Relaxed point defects in Sr2ZnWO6 (P21/c)

Each is one defect in a periodic cell, named by the atoms that it adds and removes. Nearby atoms may have rearranged, and its site needn't be the most stable one. Unless it was free, the lattice is the bulk crystal's, which may come from another functional.

One W vacancy (O48Sr16W7Zn8), loosely relaxed in HSE06:
79
Lattice="0 -11.2128 0 5.6203 -5.6064 -7.9214 5.6327 -5.6064 7.9232" pbc="T T T"
Sr 5.617 -14.098 -5.954
Sr 5.572 -8.487 -5.974
O 5.344 -11.204 -5.844
O 5.377 -5.635 -5.844
O 6.38 -16.826 -4.835
O 6.778 -6.943 -4.472
O 6.869 -12.734 -4.205
O 7.057 -9.973 -4.162
W 5.64 -11.251 -3.951
O 4.229 -12.587 -3.76
O 3.822 -7.002 -3.753
O 4.356 -9.912 -3.704
O 4.945 -15.733 -2.936
Sr 5.48 -7.957 -2.326
O 5.796 -16.606 -2.096
O 5.954 -11.315 -2.074
Sr 2.941 -5.537 -2.057
Sr 2.891 -11.163 -1.958
Sr 8.37 -16.716 -1.947
O 8.132 -14.09 -1.936
Sr 8.442 -11.054 -1.932
O 8.118 -8.398 -1.92
O 2.558 -2.823 -1.891
Sr 5.627 -13.841 -1.821
O 2.389 -8.596 -1.802
O 9.905 -15.234 -0.255
O 9.908 -20.799 -0.226
O 9.634 -18.129 -0.222
O 9.673 -12.55 -0.21
O 4.272 -9.629 -0.202
O 3.988 -6.97 -0.184
O 4.241 -15.235 -0.117
O 4.034 -12.548 -0.147
W 8.447 -14.011 -0.026
Zn 0.056 -11.19 -0.047
Zn 5.67 -11.161 0
W 2.796 -8.452 0.012
W 8.408 -8.399 -0.013
Zn 5.579 -5.573 -0.006
W 2.789 -2.828 0.012
O 7.205 -15.463 0.179
O 7.015 -12.774 0.209
O 7.264 -9.861 0.227
O 6.971 -7.141 0.163
O 1.563 -4.248 0.232
O 1.349 -1.594 0.18
O 1.333 -7.214 0.255
O 1.589 -9.897 0.358
O 8.717 -14.087 1.832
O 8.734 -19.561 1.896
Sr 8.455 -16.886 1.923
Sr 5.633 -14.131 1.915
O 3.101 -13.985 1.912
Sr 2.931 -11.359 1.885
Sr 5.628 -8.487 1.903
Sr 2.753 -5.713 1.942
O 3.084 -8.429 1.956
O 5.378 -11.062 2.078
O 5.286 -5.566 2.088
Sr 8.536 -11.461 2.213
O 7.125 -15.63 3.685
O 6.612 -12.743 3.722
O 6.771 -7.086 3.727
O 7.172 -10.021 3.802
Zn 2.895 -14.007 3.943
W 5.633 -16.769 3.968
Zn 8.342 -14.09 3.993
W 5.613 -11.18 3.973
Zn 8.322 -8.306 3.957
Zn 2.943 -8.248 3.985
O 4.482 -15.268 4.198
O 4.049 -12.29 4.172
O 4.397 -9.684 4.192
O 4.138 -6.707 4.253
O 5.995 -16.821 5.845
O 5.942 -11.223 5.843
Sr 5.569 -13.831 5.977
Sr 5.633 -8.312 5.96
Zn 5.633 -11.221 7.91

One W vacancy (O48Sr16W7Zn8, charge -1, atomic moments summing to 0.9 μB), loosely relaxed in HSE06:
79
Lattice="0 -11.2128 0 5.6203 -5.6064 -7.9214 5.6327 -5.6064 7.9232" pbc="T T T"
Sr 5.672 -8.654 -6.018
O 5.376 -11.178 -5.86
Sr 5.753 -14.19 -5.826
O 5.193 -6.491 -4.668
O 6.427 -7.093 -4.29
O 7.219 -15.426 -4.17
O 6.889 -12.624 -4.204
O 4.242 -15.316 -4.122
O 7.111 -9.997 -4.133
W 5.644 -11.222 -3.926
O 4.167 -12.445 -3.806
O 4.138 -6.881 -3.779
O 4.432 -9.77 -3.727
Sr 5.745 -14.301 -2.315
Sr 8.159 -16.68 -2.178
O 5.895 -11.348 -2.06
Sr 3.063 -5.367 -2.092
Sr 2.93 -11.106 -1.994
Sr 5.588 -8.038 -2.021
Sr 8.404 -11.18 -1.932
O 2.48 -8.5 -1.927
O 8.114 -8.462 -1.924
O 2.516 -2.731 -1.882
O 5.763 -16.731 -1.843
O 8.233 -13.924 -1.829
O 9.587 -18.114 -0.326
O 4.315 -9.538 -0.287
O 9.961 -20.834 -0.192
O 9.949 -15.19 -0.189
O 3.845 -6.857 -0.247
O 4.31 -15.029 -0.149
O 9.704 -12.456 -0.099
O 3.909 -12.401 -0.091
W 8.454 -19.608 -0.021
Zn 5.615 -16.772 0.044
W 8.462 -13.992 0.045
W 2.812 -13.93 0.016
Zn 5.624 -11.227 -0.002
W 2.8 -8.403 -0.029
O 7.295 -9.912 0.223
O 1.255 -7.279 0.206
O 6.958 -7.261 0.247
O 1.636 -4.243 0.169
O 7.292 -15.431 0.294
O 7.026 -12.76 0.296
O 1.594 -9.92 0.284
O 1.273 -1.556 0.286
O 3.181 -8.33 1.821
O 8.801 -19.525 1.85
Sr 8.514 -16.929 1.923
Sr 5.612 -14.058 1.935
O 8.817 -13.952 1.921
Sr 5.653 -8.599 1.917
Sr 2.719 -5.726 1.928
O 3.032 -13.959 1.955
Sr 8.486 -11.303 2.034
O 5.246 -5.524 2.027
Sr 2.692 -11.29 2.128
O 5.287 -11.157 2.084
O 7.13 -15.668 3.635
O 6.799 -7.107 3.604
O 6.814 -12.706 3.699
O 7.114 -10.002 3.689
Zn 8.362 -19.535 3.912
Zn 8.408 -14.093 3.915
Zn 2.885 -8.403 3.915
W 5.643 -5.621 3.89
W 5.641 -11.208 3.974
Zn 2.928 -2.933 3.981
O 4.521 -15.327 4.229
O 4.113 -12.385 4.19
O 4.524 -9.704 4.222
O 4.162 -6.783 4.162
O 6.047 -16.926 5.763
O 6.04 -11.268 5.827
Sr 5.619 -13.837 5.973
Sr 5.613 -8.325 5.98
Zn 5.694 -16.802 7.705
Zn 5.641 -11.228 7.872

One W vacancy (O48Sr16W7Zn8, charge -2), loosely relaxed in HSE06:
79
Lattice="0 -11.2128 0 5.6203 -5.6064 -7.9214 5.6327 -5.6064 7.9232" pbc="T T T"
Sr 5.675 -8.65 -5.992
O 5.38 -11.147 -5.862
Sr 5.692 -14.29 -5.759
O 5.289 -6.49 -4.663
O 7.259 -15.46 -4.167
O 6.821 -12.666 -4.207
O 6.506 -7.131 -4.246
O 7.153 -10.044 -4.129
O 4.167 -15.241 -4.001
W 5.631 -11.215 -3.92
O 4.096 -12.306 -3.822
O 4.189 -6.88 -3.817
O 4.49 -9.698 -3.713
Sr 5.735 -14.396 -2.377
Sr 8.18 -16.72 -2.198
Sr 3.146 -5.326 -2.177
O 5.895 -11.342 -2.054
Sr 2.931 -11.089 -1.968
O 8.11 -8.468 -1.955
Sr 5.588 -8.047 -2.007
Sr 8.4 -11.168 -1.926
O 2.468 -8.512 -1.924
O 5.809 -16.782 -1.811
O 8.235 -13.915 -1.818
O 2.435 -2.656 -1.846
O 9.582 -18.099 -0.408
O 4.311 -9.529 -0.275
O 3.807 -6.84 -0.265
O 9.962 -20.834 -0.197
O 9.936 -15.192 -0.176
O 4.294 -15.02 -0.198
O 9.706 -12.451 -0.1
O 3.896 -12.396 -0.075
W 8.451 -19.598 -0.042
W 2.794 -13.931 0.007
Zn 5.621 -11.231 0.003
W 2.782 -8.389 -0.019
Zn 5.614 -16.772 0.057
W 8.451 -13.976 0.055
O 7.307 -9.915 0.234
O 1.219 -7.309 0.231
O 6.935 -7.279 0.219
O 1.62 -4.238 0.175
O 7.277 -15.407 0.319
O 7.034 -12.741 0.317
O 1.597 -9.931 0.291
O 1.265 -1.539 0.356
O 8.823 -19.427 1.771
O 3.19 -8.32 1.826
Sr 8.531 -16.911 1.905
Sr 5.599 -14.043 1.942
O 8.83 -13.946 1.928
Sr 5.651 -8.62 1.906
Sr 2.691 -5.731 1.927
O 3.048 -13.99 1.952
O 5.232 -5.53 2.02
Sr 2.707 -11.317 2.114
Sr 8.544 -11.26 2.09
O 5.254 -11.19 2.076
O 7.146 -15.682 3.628
O 7.038 -9.995 3.615
O 6.804 -7.124 3.584
O 6.845 -12.698 3.696
Zn 8.422 -19.547 3.896
Zn 8.422 -14.097 3.919
Zn 2.88 -8.406 3.917
W 5.656 -5.636 3.884
W 5.642 -11.213 3.971
Zn 2.921 -2.946 3.969
O 4.541 -15.337 4.226
O 4.125 -12.417 4.179
O 4.155 -6.79 4.165
O 4.501 -9.731 4.251
O 6.054 -16.945 5.762
O 6.062 -11.268 5.819
Sr 5.61 -13.839 5.964
Sr 5.578 -8.328 5.989
Zn 5.698 -16.808 7.707
Zn 5.635 -11.233 7.868

One W vacancy (O48Sr16W7Zn8, charge -3, atomic moments summing to 0.8 μB), loosely relaxed in HSE06:
79
Lattice="0 -11.2128 0 5.6203 -5.6064 -7.9214 5.6327 -5.6064 7.9232" pbc="T T T"
O 5.51 -5.687 -6.17
Sr 5.785 -14.472 -5.971
Sr 5.697 -8.228 -5.852
O 5.396 -10.942 -5.84
O 6.651 -12.715 -4.302
O 7.183 -15.41 -4.13
O 7.014 -7.253 -4.075
O 7.178 -10.161 -4.002
O 4.013 -12.312 -3.869
W 5.604 -11.203 -3.942
Zn 8.442 -8.48 -3.915
O 4.174 -6.325 -3.777
O 4.214 -5.011 -3.837
O 4.45 -9.623 -3.708
Sr 8.243 -16.796 -2.296
Sr 5.656 -14.502 -2.34
O 5.803 -11.374 -2.065
Sr 5.637 -7.9 -2.147
Sr 2.919 -11.06 -1.965
O 2.591 -8.273 -1.975
O 2.713 -2.911 -2.023
Sr 8.333 -11.089 -1.893
O 8.005 -14.087 -1.796
Sr 2.748 -5.534 -1.842
O 5.999 -16.804 -1.715
O 8.073 -8.403 -1.744
O 9.612 -12.565 -0.355
O 9.922 -20.793 -0.277
O 4.404 -9.472 -0.315
O 9.86 -15.224 -0.199
O 4.4 -15.079 -0.215
O 9.627 -18.112 -0.138
O 3.909 -12.424 -0.12
O 3.948 -6.817 -0.14
Zn 11.227 -16.781 0.024
W 2.883 -13.997 -0.038
W 8.414 -14.012 0.029
Zn 5.621 -11.238 0
O 1.749 -9.89 0.039
W 2.884 -8.385 -0.036
O 1.319 -1.724 -0.025
W 8.46 -19.599 0.084
Zn 5.669 -16.775 0.138
O 1.691 -4.332 0.069
O 1.302 -7.252 0.196
O 7.016 -12.722 0.331
O 7.262 -9.884 0.307
O 7.229 -15.377 0.535
O 7.055 -7.211 0.548
O 3.052 -14.089 1.835
O 3.136 -8.353 1.832
O 8.879 -13.838 1.948
Sr 8.669 -11.27 1.915
Sr 5.609 -8.624 1.938
Sr 2.639 -5.723 1.948
O 8.932 -19.745 1.996
Sr 8.55 -16.874 1.965
Sr 5.598 -14.023 1.968
O 5.23 -11.167 2.08
O 5.149 -5.478 2.118
Sr 2.38 -11.382 2.182
O 7.06 -15.657 3.698
O 6.91 -12.654 3.71
O 7.126 -10.012 3.699
O 6.66 -7.124 3.669
Zn 8.358 -14.109 3.888
W 5.651 -11.21 3.926
Zn 8.278 -8.286 3.894
Zn 2.827 -8.397 3.961
W 5.54 -5.602 3.964
O 4.286 -12.503 4.178
O 4.509 -9.713 4.205
O 4.038 -6.775 4.237
O 4.412 -15.32 4.319
O 5.997 -16.893 5.811
O 5.933 -11.251 5.845
Sr 5.643 -13.832 6.007
Sr 5.647 -8.377 5.991
Zn 5.625 -5.659 7.791

One W vacancy (O48Sr16W7Zn8, charge -4, atomic moments summing to 1.8 μB), loosely relaxed in HSE06:
79
Lattice="0 -11.2128 0 5.6203 -5.6064 -7.9214 5.6327 -5.6064 7.9232" pbc="T T T"
O 5.473 -5.687 -6.072
Sr 5.741 -14.512 -5.796
O 5.384 -11.002 -5.85
Sr 5.529 -8.133 -5.686
O 6.811 -12.662 -4.271
O 7.277 -15.477 -4.103
O 7.148 -10.038 -4.057
W 5.625 -11.214 -3.958
O 6.998 -7.153 -3.996
O 4.247 -15.267 -3.916
O 4.102 -12.391 -3.866
O 3.968 -6.947 -3.804
O 4.439 -9.766 -3.651
Sr 8.156 -16.726 -2.164
Sr 5.731 -14.293 -2.241
O 5.869 -11.427 -2.069
Sr 5.509 -7.92 -2.122
Sr 3.09 -5.44 -2.142
Sr 2.935 -11.089 -1.954
O 8.138 -14.005 -1.874
Sr 8.347 -11.137 -1.907
O 2.411 -8.505 -1.866
O 8.073 -8.5 -1.87
O 2.578 -2.766 -1.93
O 5.769 -16.739 -1.841
O 9.936 -20.779 -0.284
O 9.569 -18.093 -0.297
O 9.621 -12.542 -0.275
O 4.388 -9.483 -0.3
O 9.915 -15.222 -0.247
O 4.386 -15.037 -0.165
O 3.847 -6.835 -0.22
O 3.873 -12.425 -0.078
W 2.815 -14.014 0
W 8.444 -14.016 0
Zn 5.606 -11.243 0.014
W 2.813 -8.409 -0.002
W 8.438 -8.408 0
Zn 0.022 -5.579 -0.014
Zn 5.612 -16.795 0.057
O 1.751 -4.385 0.082
O 1.765 -9.98 0.221
O 1.249 -1.766 0.155
O 7.265 -15.487 0.276
O 6.971 -12.809 0.254
O 7.311 -9.938 0.294
O 1.233 -7.336 0.296
O 6.939 -7.256 0.281
O 8.813 -19.524 1.864
Sr 8.537 -16.893 1.908
O 3.048 -14.052 1.927
Sr 5.618 -14.099 1.91
O 8.752 -14.02 1.876
Sr 5.659 -8.634 1.908
O 3.208 -8.33 1.864
Sr 2.687 -5.74 1.952
Sr 2.538 -11.372 2.147
O 5.199 -11.147 2.093
O 5.231 -5.513 2.084
Sr 8.724 -11.32 2.162
O 7.15 -15.688 3.691
O 6.713 -12.744 3.666
O 7.117 -10.035 3.657
O 6.741 -7.135 3.657
Zn 2.895 -8.416 3.94
Zn 8.35 -8.338 3.902
Zn 2.909 -14.089 4.017
Zn 8.364 -14.011 3.983
W 5.631 -11.214 3.962
W 5.63 -5.606 3.957
O 4.113 -6.737 4.224
O 4.522 -15.288 4.257
O 4.143 -12.389 4.259
O 4.552 -9.678 4.252
O 6.025 -16.911 5.826
O 6.065 -11.275 5.829
Sr 5.593 -13.788 6.012
Sr 5.642 -8.327 6.015
Zn 5.648 -5.629 7.875

One W vacancy (O48Sr16W7Zn8, charge -5, atomic moments summing to 0.9 μB), loosely relaxed in HSE06:
79
Lattice="0 -11.2128 0 5.6203 -5.6064 -7.9214 5.6327 -5.6064 7.9232" pbc="T T T"
O 5.494 -5.752 -5.991
Sr 5.687 -14.453 -5.79
O 5.422 -10.952 -5.844
Sr 5.587 -8.227 -5.584
O 6.716 -12.738 -4.297
O 7.287 -15.437 -4.136
O 4.206 -15.225 -3.984
O 7.222 -10.194 -3.993
O 7.075 -7.234 -4.01
O 4.033 -12.255 -3.89
W 5.629 -11.229 -3.925
Zn 8.465 -8.522 -3.915
O 3.965 -7.002 -3.816
O 4.538 -9.713 -3.609
Sr 5.74 -14.358 -2.372
Sr 8.116 -16.785 -2.276
Sr 3.186 -5.385 -2.251
Sr 5.575 -7.888 -2.183
O 5.848 -11.5 -2.036
O 8.171 -13.916 -1.851
Sr 2.939 -11.103 -1.934
O 2.35 -8.58 -1.855
O 2.502 -2.625 -1.899
O 5.777 -16.74 -1.814
Sr 8.341 -11.188 -1.85
O 8.173 -8.619 -1.83
O 9.567 -18.095 -0.349
O 9.894 -15.241 -0.278
O 4.37 -14.983 -0.267
O 4.36 -9.48 -0.299
O 3.786 -6.825 -0.278
O 9.688 -12.517 -0.176
O 9.981 -20.815 -0.148
W 2.8 -13.998 -0.007
W 8.45 -14.021 0.025
O 3.848 -12.395 -0.009
Zn 5.594 -11.254 0.041
W 2.797 -8.407 -0.01
W 8.434 -8.41 0.02
O 1.702 -4.335 0.032
Zn 5.594 -5.576 0.058
O 6.915 -7.281 0.221
O 7.242 -15.446 0.287
O 7.025 -12.77 0.316
O 1.712 -9.98 0.294
O 7.31 -9.938 0.348
O 1.21 -7.33 0.295
O 1.224 -1.683 0.264
O 8.805 -19.393 1.839
O 3.226 -8.279 1.844
Sr 8.576 -16.859 1.888
O 3.069 -14.172 1.883
Sr 5.591 -14.075 1.908
O 8.803 -14.078 1.883
Sr 5.665 -8.645 1.92
Sr 2.641 -5.727 1.928
O 5.212 -5.518 2.043
O 5.181 -11.147 2.096
Sr 2.537 -11.429 2.217
Sr 8.677 -11.331 2.23
O 6.747 -12.728 3.627
O 7.086 -10.015 3.632
O 6.723 -7.133 3.646
O 7.159 -15.698 3.655
Zn 8.43 -19.542 3.904
Zn 2.903 -8.396 3.921
W 5.63 -5.607 3.925
Zn 8.365 -14.042 4.002
W 5.644 -11.212 3.974
O 4.551 -15.274 4.206
O 4.098 -6.722 4.21
O 4.196 -12.406 4.261
O 4.54 -9.684 4.267
O 6.014 -16.892 5.806
O 6.099 -11.286 5.819
Sr 5.546 -13.81 6.019
Sr 5.628 -8.321 6.022
Zn 5.688 -16.823 7.828
Zn 5.649 -11.194 7.887

One W vacancy (O48Sr16W7Zn8, charge -6), relaxed in HSE06:
79
Lattice="0 -11.2128 0 5.6203 -5.6064 -7.9214 5.6327 -5.6064 7.9232" pbc="T T T"
O 5.471 -5.693 -6.098
O 5.432 -10.931 -5.866
Sr 5.688 -14.548 -5.762
Sr 5.529 -8.085 -5.571
O 6.696 -12.738 -4.297
O 7.303 -15.435 -4.135
W 5.624 -11.213 -3.961
O 7.24 -10.212 -3.999
O 7.068 -7.236 -3.994
O 4.181 -15.189 -3.927
O 4.008 -12.212 -3.923
Zn 8.457 -8.521 -3.911
O 3.944 -6.989 -3.788
O 4.553 -9.687 -3.626
Sr 5.719 -14.339 -2.351
Sr 8.105 -16.77 -2.27
Sr 5.559 -7.876 -2.161
Sr 3.18 -5.372 -2.217
O 5.816 -11.492 -2.056
O 8.121 -14.013 -1.869
Sr 8.305 -11.168 -1.859
Sr 2.968 -11.089 -1.928
O 2.378 -8.564 -1.854
O 2.535 -2.63 -1.895
O 5.777 -16.732 -1.824
O 8.073 -8.606 -1.83
O 9.562 -18.088 -0.358
O 9.956 -20.775 -0.251
O 9.892 -15.246 -0.254
O 9.64 -12.565 -0.308
O 4.405 -9.467 -0.299
O 3.822 -6.827 -0.269
O 4.407 -15 -0.244
W 8.44 -14.015 0.001
O 3.843 -12.404 -0.003
Zn 5.59 -11.247 0.036
W 2.813 -8.409 -0.001
W 8.441 -8.409 0.002
Zn 0.037 -5.572 -0.037
O 1.784 -4.415 0.002
W 2.813 -2.803 -0.001
Zn 5.603 -16.779 0.06
O 1.22 -1.819 0.243
O 7.24 -15.467 0.31
O 6.987 -12.786 0.255
O 1.806 -9.992 0.268
O 1.221 -7.351 0.297
O 6.925 -7.257 0.251
O 7.318 -9.943 0.357
O 8.809 -19.425 1.832
Sr 8.577 -16.865 1.86
O 3.092 -14.189 1.894
Sr 5.612 -14.081 1.896
O 8.76 -14.019 1.87
Sr 5.684 -8.647 1.91
O 3.25 -8.256 1.852
Sr 2.658 -5.731 1.927
O 5.172 -11.157 2.098
O 5.21 -5.516 2.085
Sr 2.446 -11.446 2.216
Sr 8.775 -11.26 2.27
O 7.076 -10.021 3.638
O 7.16 -15.7 3.669
O 6.718 -12.747 3.657
O 6.714 -7.142 3.662
Zn 8.424 -19.511 3.912
Zn 2.908 -8.396 3.925
W 5.631 -16.819 3.961
Zn 8.352 -14.029 3.997
W 5.631 -11.212 3.961
O 4.547 -15.284 4.26
O 4.186 -12.404 4.284
O 4.542 -9.678 4.265
O 4.1 -6.725 4.252
O 6.049 -16.909 5.837
O 6.087 -11.268 5.824
Sr 5.577 -13.779 6.013
Sr 5.648 -8.343 6.025
Zn 5.657 -5.645 7.863
